Relaxed point defects in TaCu3Se2S2 (Cmm2)

Each is one defect in a periodic cell, named by the atoms that it adds and removes. Nearby atoms may have rearranged, and its site needn't be the most stable one. Unless it was free, the lattice is the bulk crystal's, which may come from another functional.

As in place of one Se atom (AsCu18S12Se11Ta6, charge +1, atomic moments summing to 1.4 μB), loosely relaxed in HSE06:
48
Lattice="0 8.0148 -5.5743 0 -8.0148 -5.5743 -11.6576 4.0074 0" pbc="T T T"
Se -2.013 -0.005 -9.755
As -9.646 4.006 -9.752
Se -5.779 -0.003 -9.731
Se -5.874 4.01 -9.741
Cu -7.789 0 -8.311
Cu -11.628 4.019 -8.33
Cu -3.87 4.012 -8.319
S -3.885 -2.139 -6.901
S -7.768 -1.873 -6.892
S -7.761 1.86 -6.89
S -3.897 2.136 -6.903
S -11.656 2.156 -6.913
S -11.64 5.876 -6.904
S -3.887 5.871 -6.898
S -7.765 6.156 -6.886
Cu -1.948 1.993 -5.65
Cu -9.691 10.046 -5.652
Cu -1.965 -6.005 -5.627
Ta -3.886 -4.002 -5.556
Cu -9.711 -2.001 -5.636
Cu -5.822 -2.001 -5.611
Cu -1.946 -1.995 -5.622
Cu -9.711 2.001 -5.644
Cu -5.826 2.003 -5.602
Ta -11.646 4.012 -5.551
Ta -3.891 4 -5.558
Cu -9.704 6.015 -5.616
Cu -5.82 6.013 -5.617
Cu -1.959 5.99 -5.611
Ta -0.064 8.005 -5.586
Ta -7.759 0 -5.547
Ta -7.754 8.019 -5.547
Se -1.878 -4 -4.188
Se -9.778 -0.018 -4.185
Se -5.775 0 -4.16
Se -1.987 0.003 -4.179
Se -9.645 4.004 -4.182
Se -5.882 4.009 -4.173
Se -1.885 3.988 -4.183
Se -9.774 8.052 -4.193
Cu -11.649 4.001 -2.759
Cu -7.78 -0.005 -2.738
Cu -3.882 4.004 -2.744
S -0.017 -1.87 -1.328
S -7.747 1.874 -1.321
S -0.012 1.852 -1.324
S -3.897 2.139 -1.32
Cu -5.818 2.002 -0.017

As in place of one Se atom (AsCu18S12Se11Ta6, atomic moments summing to 0.7 μB), loosely relaxed in HSE06:
48
Lattice="0 8.0148 -5.5743 0 -8.0148 -5.5743 -11.6576 4.0074 0" pbc="T T T"
Se -1.992 0.022 -9.756
Se -5.884 4.015 -9.751
Se -5.772 -0.004 -9.748
As -9.626 4.048 -9.747
Cu -7.771 -0.004 -8.314
Cu -11.623 3.924 -8.331
Cu -3.884 4.014 -8.323
S -3.886 -2.142 -6.902
S -7.767 -1.861 -6.896
S -0.018 -1.904 -6.872
S -7.767 1.868 -6.898
S -3.89 2.143 -6.904
S -11.625 5.824 -6.937
S -3.874 5.876 -6.902
S -7.767 6.163 -6.908
Cu -1.954 -5.998 -5.661
Cu -1.926 2.001 -5.666
Ta -0.012 -7.967 -5.584
Ta -3.892 -4.008 -5.56
Cu -9.692 -2.045 -5.594
Cu -5.826 -1.998 -5.627
Cu -1.962 -1.999 -5.597
Ta -7.77 0.004 -5.557
Cu -9.712 1.994 -5.627
Cu -5.828 2.01 -5.614
Ta -11.653 3.986 -5.554
Ta -3.879 4.009 -5.563
Cu -9.702 5.985 -5.625
Cu -5.821 6.016 -5.641
Cu -1.936 6.019 -5.609
Cu -9.733 10.012 -5.551
Ta -7.773 8.008 -5.542
Se -1.893 -4.011 -4.182
Se -9.772 -0.014 -4.186
Se -5.784 0.009 -4.166
Se -1.998 0.016 -4.186
Se -9.656 3.994 -4.177
Se -5.876 4.018 -4.183
Se -1.878 3.997 -4.193
Se -9.775 7.972 -4.168
Cu -0.01 0.028 -2.752
Cu -3.874 4.007 -2.751
Cu -7.792 0.029 -2.734
S -11.656 5.924 -1.356
S -7.798 1.887 -1.277
S -3.905 2.142 -1.329
S -11.651 2.172 -1.318
Cu -5.835 2.003 -0.032

As in place of one Se atom (AsCu18S12Se11Ta6, charge -1), loosely relaxed in HSE06:
48
Lattice="0 8.0148 -5.5743 0 -8.0148 -5.5743 -11.6576 4.0074 0" pbc="T T T"
Ta -11.628 4.01 -11.108
Se -5.774 -0.004 -9.764
Se -2.011 0.005 -9.73
As -9.638 4.01 -9.729
Cu -7.771 -0.002 -8.324
Cu -11.603 4.01 -8.326
Cu -3.888 4.012 -8.328
S -3.877 -2.146 -6.905
S -7.769 -1.864 -6.904
S 0 -1.863 -6.886
S -7.776 1.865 -6.9
S -3.89 2.148 -6.902
S -11.655 5.873 -6.886
S -3.888 5.875 -6.909
S -7.786 6.148 -6.905
Cu -1.945 -6.032 -5.643
Ta -3.881 -4.015 -5.564
Cu -9.684 -2.052 -5.578
Cu -5.826 -2.005 -5.647
Cu -1.941 -2.009 -5.609
Ta -7.779 -0.004 -5.563
Ta -0.008 0 -5.551
Cu -9.716 2.004 -5.614
Cu -5.832 2.005 -5.622
Cu -1.946 2.007 -5.627
Ta -3.885 4.016 -5.564
Cu -9.718 6.01 -5.599
Cu -5.835 6.012 -5.648
Cu -1.948 6.035 -5.626
Ta -7.782 8.017 -5.563
Cu -9.684 10.072 -5.579
Se -5.882 -4.008 -4.194
Se -1.891 -4.021 -4.185
Se -9.763 -0.002 -4.181
Se -5.775 -0.005 -4.186
Se -2.01 0.003 -4.181
Se -9.674 4.004 -4.166
Se -5.884 4.015 -4.187
Se -1.894 4.016 -4.189
Se -9.765 8.019 -4.177
Cu -3.882 4.006 -2.753
Cu -7.775 0.004 -2.749
Cu -0.025 -0.004 -2.728
S -7.772 1.864 -1.326
S -11.649 2.124 -1.323
S -3.888 2.14 -1.336
S -11.647 5.888 -1.33
Cu -5.829 2.001 -0.059
